Relaxed surfaces of MgC3Si2Be (P63/mmc)

Miller indices refer to the conventional cell with roughly a = 3.1 Å, c = 16.6 Å. A slab's termination, or an adsorbate's site, needn't be the most stable one. Unless it was free, the lattice is the bulk crystal's, which may come from another functional.

A (0001) slab (4 Be, 12 C, 4 Mg and 8 Si atoms), relaxed in r2SCAN:
28
Lattice="3.0904 0 0 0 5.3527 0 0 0 30.6642" pbc="T T F"
Mg 0 5.27 7.443
C 1.545 0.852 8.727
C 0 3.598 8.826
Si 0 1.824 9.332
Si 1.545 4.417 9.464
Be 1.545 0.886 11.209
C 0 1.78 11.193
Be 0 3.571 11.169
C 1.545 4.463 11.271
Si 0 1.788 13.034
Si 1.545 4.457 13.075
C 1.545 0.899 13.738
C 0 3.562 13.765
Mg 0 0.007 15.337
Mg 1.545 2.669 15.327
C 0 1.777 16.926
C 1.545 4.467 16.899
Si 1.545 0.888 17.63
Si 0 3.572 17.589
C 0 3.566 19.393
C 1.545 0.897 19.471
Be 0 1.79 19.455
Be 1.545 4.458 19.495
Si 0 3.612 21.2
Si 1.545 0.853 21.333
C 1.545 4.432 21.838
C 0 1.824 21.937
Mg 1.545 2.759 23.221

A (0001) slab (2 Be, 6 C, 2 Mg and 4 Si atoms), relaxed in r2SCAN with the first 5 atoms held:
14
Lattice="3.0904 0 0 -1.5452 2.6764 0 0 0 29.0865" pbc="T T F"
Si 0 1.784 13.061
C 1.545 0.892 13.754
Mg 0 0 15.332
C 0 1.784 16.91
Si 1.545 0.892 17.604
Mg 0 0 7.104
C 1.545 0.892 8.745
Si 0 1.784 9.434
C 0 1.784 11.244
Be 1.545 0.892 11.291
C 1.545 0.892 19.434
Be 0 1.784 19.746
Si 1.545 0.892 21.416
C 0 1.784 21.713

A (0001) slab (2 Be, 6 C, 2 Mg and 4 Si atoms), relaxed in r2SCAN with the first 5 atoms held:
14
Lattice="3.0904 0 0 -1.5452 2.6764 0 0 0 29.0865" pbc="T T F"
Si 0 1.784 13.061
C 1.545 0.892 13.754
Mg 0 0 15.332
C 0 1.784 16.91
Si 1.545 0.892 17.604
Mg 0 0 7.118
C 1.545 0.892 8.736
Si 0 1.784 9.436
C 0 1.784 11.241
Be 1.545 0.892 11.313
C 1.545 0.892 19.442
Be 0 1.784 19.919
Si 1.545 0.892 21.563
C 0 1.784 21.784

A (10-10) slab (8 Be, 24 C, 8 Mg and 16 Si atoms), relaxed in r2SCAN:
56
Lattice="3.0904 0 0 0 16.3442 0 0 0 25.9176" pbc="T T F"
C 1.545 4.086 7.169
Si 1.545 2.338 7.377
Si 1.545 5.834 7.377
C 0 1.58 8.014
C 0 6.592 8.014
Be 0 4.086 8.085
Mg 1.545 8.371 8.95
Mg 1.545 16.145 8.95
Si 0 2.263 9.89
C 0 4.086 9.859
Si 0 5.909 9.89
C 0 9.684 9.883
C 0 14.832 9.883
Be 0 12.258 9.971
C 1.545 12.258 10.613
C 1.545 1.592 10.716
C 1.545 6.58 10.716
Si 1.545 10.385 10.651
Si 1.545 14.131 10.651
Be 1.545 4.086 10.777
Mg 0 8.211 11.628
Mg 0 16.305 11.628
Si 1.545 2.267 12.53
Si 1.545 5.905 12.53
C 1.545 9.772 12.53
Be 1.545 12.258 12.45
C 1.545 14.745 12.53
C 1.545 4.086 12.561
C 0 1.6 13.387
C 0 6.572 13.387
Si 0 10.44 13.388
C 0 12.258 13.357
Si 0 14.077 13.388
Be 0 4.086 13.467
Mg 1.545 0.039 14.29
Mg 1.545 8.133 14.29
Be 0 12.258 15.141
C 0 9.764 15.201
C 0 14.752 15.201
Si 0 2.213 15.267
C 0 4.086 15.304
Si 0 5.959 15.267
Be 1.545 4.086 15.946
C 1.545 1.512 16.034
C 1.545 6.66 16.034
Si 1.545 10.435 16.028
Si 1.545 14.081 16.028
C 1.545 12.258 16.059
Mg 0 0.199 16.968
Mg 0 7.973 16.968
Be 1.545 12.258 17.832
C 1.545 9.752 17.903
C 1.545 14.764 17.903
Si 0 10.51 18.54
Si 0 14.006 18.54
C 0 12.258 18.748

A (10-11) slab (16 Be, 48 C, 16 Mg and 32 Si atoms), relaxed in r2SCAN:
112
Lattice="6.1808 0 0 1.5452 16.5619 0 0 0 25.031" pbc="T T F"
Si 1.518 2.1 7.321
Si 4.657 2.1 7.321
C 1.539 3.856 7.436
C 4.637 3.856 7.436
Mg 3.092 8.548 7.448
C 6.178 1.238 7.868
C 3.087 1.323 7.872
Si 1.543 5.558 7.873
Si 4.631 5.558 7.872
Be 3.088 3.588 8.293
Be 6.178 3.783 8.353
C 1.6 9.566 8.544
C 4.584 9.565 8.543
Mg 3.08 15.943 8.472
Mg 6.191 15.944 8.479
C 3.087 6.276 8.597
C 6.178 6.136 8.679
Be 1.561 11.413 8.792
Be 4.622 11.412 8.791
C 1.545 14.551 9.218
C 4.638 14.556 9.209
Si 6.182 9.918 9.35
Si 3.092 10.001 9.546
C 3.092 11.849 9.547
C 6.181 11.806 9.491
Si 6.182 13.643 9.731
Si 3.088 1.627 9.806
Si 6.179 1.626 9.801
Si 3.092 13.673 9.759
Mg 1.513 7.696 9.856
Mg 4.668 7.696 9.857
C 3.089 3.441 10.079
C 6.18 3.422 10.099
Si 3.088 5.222 10.389
Si 6.179 5.207 10.41
C 1.546 0.875 10.552
C 4.631 0.876 10.551
Be 1.546 3.166 10.98
Be 4.632 3.165 10.979
C 3.092 9.009 11.14
C 6.183 9.013 11.073
Mg 4.643 15.627 11.148
Mg 1.538 15.63 11.154
C 1.551 5.794 11.316
C 4.625 5.794 11.315
Be 6.182 11.742 11.311
Be 3.091 11.831 11.366
C 3.092 13.926 11.821
C 6.182 13.943 11.81
Si 1.535 9.592 12.042
Si 4.649 9.592 12.042
C 1.537 11.398 12.262
C 4.645 11.398 12.263
Si 1.556 1.201 12.438
Si 4.622 1.201 12.437
Mg 3.09 7.198 12.516
Mg 6.181 7.201 12.515
Si 1.535 13.199 12.593
Si 4.649 13.198 12.594
C 1.553 3.002 12.769
C 4.626 3.001 12.768
Si 1.556 4.807 12.989
Si 4.622 4.807 12.989
C 3.09 0.456 13.221
C 6.179 0.473 13.21
Be 6.18 2.568 13.665
Be 3.089 2.658 13.72
C 1.54 8.606 13.715
C 4.646 8.606 13.716
C 6.179 5.39 13.891
Mg 3.097 15.331 13.877
Mg 6.173 15.335 13.883
C 3.089 5.387 13.958
Be 1.544 11.234 14.051
Be 4.639 11.234 14.052
C 1.545 13.524 14.479
C 4.64 13.523 14.48
Si 3.093 9.193 14.621
Si 6.183 9.177 14.642
C 3.092 10.978 14.932
C 6.182 10.958 14.952
Mg 1.577 6.703 15.175
Mg 4.603 6.703 15.174
Si 3.092 12.773 15.23
Si 6.183 12.773 15.225
Si 6.18 0.727 15.272
Si 3.09 0.757 15.3
C 6.179 2.55 15.484
C 3.09 2.594 15.541
Si 6.18 4.398 15.485
Si 3.089 4.481 15.681
C 3.091 16.411 15.813
C 6.178 16.405 15.822
Be 1.529 2.986 16.239
Be 4.649 2.987 16.24
C 6.184 8.123 16.434
C 3.093 8.263 16.352
C 1.491 4.833 16.487
C 4.687 4.834 16.488
Mg 1.555 15.018 16.559
Mg 4.625 15.017 16.552
Be 3.093 10.616 16.678
Be 6.183 10.811 16.738
Si 1.547 8.842 17.158
Si 4.64 8.841 17.16
C 6.184 13.076 17.159
C 3.093 13.162 17.163
Mg 6.18 5.851 17.583
C 1.551 10.543 17.596
C 4.634 10.544 17.595
Si 1.573 12.299 17.71
Si 4.614 12.3 17.71

A (20-21) slab (16 Be, 48 C, 16 Mg and 32 Si atoms), relaxed in r2SCAN with the first 49 atoms held:
112
Lattice="3.0904 0 0 1.5452 32.7978 0 0 0 26.8419" pbc="T T F"
Si 3.09 18.262 11.161
C 3.09 20.071 11.309
Si 1.545 10.045 11.383
Mg 1.545 32.361 11.42
C 1.545 11.853 11.532
Si 3.09 21.88 11.457
Si 1.545 13.662 11.68
C 3.09 25.716 11.771
C 1.545 17.498 11.994
Be 3.09 28.216 11.976
Mg 3.09 7.708 12.087
Be 1.545 19.998 12.198
C 3.09 30.716 12.181
C 1.545 22.498 12.403
Si 1.545 1.754 12.495
C 1.545 3.563 12.643
Si 1.545 26.334 12.717
Si 1.545 5.371 12.791
Mg 3.09 15.853 12.754
C 1.545 28.143 12.865
Si 1.545 29.952 13.013
C 1.545 9.208 13.105
C 3.09 0.99 13.327
Be 1.545 11.708 13.31
Mg 3.09 23.998 13.421
Be 3.09 3.49 13.532
C 1.545 14.208 13.515
C 3.09 5.99 13.737
Si 1.545 18.044 13.829
C 1.545 19.853 13.977
Si 3.09 9.826 14.051
Si 1.545 21.661 14.125
Mg 3.09 32.143 14.088
C 3.09 11.635 14.199
Si 3.09 13.443 14.347
C 1.545 25.497 14.439
Be 1.545 27.997 14.644
C 3.09 17.28 14.661
Mg 1.545 7.49 14.755
C 1.545 30.497 14.848
Be 3.09 19.78 14.866
C 3.09 22.28 15.071
Si 3.09 1.536 15.162
C 3.09 3.344 15.31
Mg 1.545 15.635 15.422
Si 3.09 26.116 15.385
Si 3.09 5.153 15.458
C 3.09 27.925 15.533
Si 3.09 29.733 15.681
C 1.545 4.035 7.285
Si 1.545 2.277 7.362
Si 1.545 5.758 7.661
C 3.09 1.475 7.941
Be 3.09 3.95 8.197
C 3.09 6.453 8.359
C 1.545 20.238 8.635
Si 1.545 18.478 8.724
Mg 3.09 32.405 8.726
Si 1.545 21.984 8.89
C 1.545 26.171 9.233
C 3.09 17.641 9.293
Be 1.545 27.967 9.365
Mg 1.545 8.192 9.483
Be 3.09 20.31 9.542
C 1.545 31.075 9.579
C 3.09 22.616 9.66
Si 3.09 1.984 9.859
C 3.09 3.8 9.963
Si 3.09 26.542 10.036
Mg 1.545 15.798 10.056
C 3.09 28.416 10.141
Si 3.09 5.612 10.154
Si 3.09 30.243 10.268
Mg 1.545 24.355 10.533
C 1.545 1.251 10.64
C 3.09 9.356 10.551
Be 1.545 3.727 10.871
Be 3.09 12.27 10.854
C 3.09 14.32 10.871
C 1.545 6.192 11.047
C 3.09 9.045 15.812
C 1.545 0.891 15.975
Be 1.545 2.899 15.994
Be 3.09 11.412 15.964
Mg 1.545 23.75 16.033
C 3.09 14.021 16.201
C 1.545 5.861 16.294
Si 3.09 17.755 16.493
Si 1.545 9.615 16.708
C 3.09 19.605 16.773
Mg 1.545 32.165 16.793
C 1.545 11.437 16.873
Si 3.09 21.46 16.915
Si 1.545 13.251 16.979
C 3.09 25.402 17.155
C 1.545 17.113 17.299
Be 3.09 27.56 17.332
Mg 3.09 7.018 17.355
Be 1.545 19.1 17.378
C 3.09 30.354 17.535
C 1.545 22.244 17.656
Mg 3.09 15.634 18.117
Si 1.545 25.919 18.135
Si 1.545 29.487 18.095
C 1.545 27.735 18.186
C 1.545 8.828 18.509
Be 1.545 11.222 18.634
Mg 3.09 23.486 18.584
C 1.545 13.832 18.886
Si 3.09 9.493 19.232
C 3.09 11.235 19.541
Si 3.09 12.995 19.452
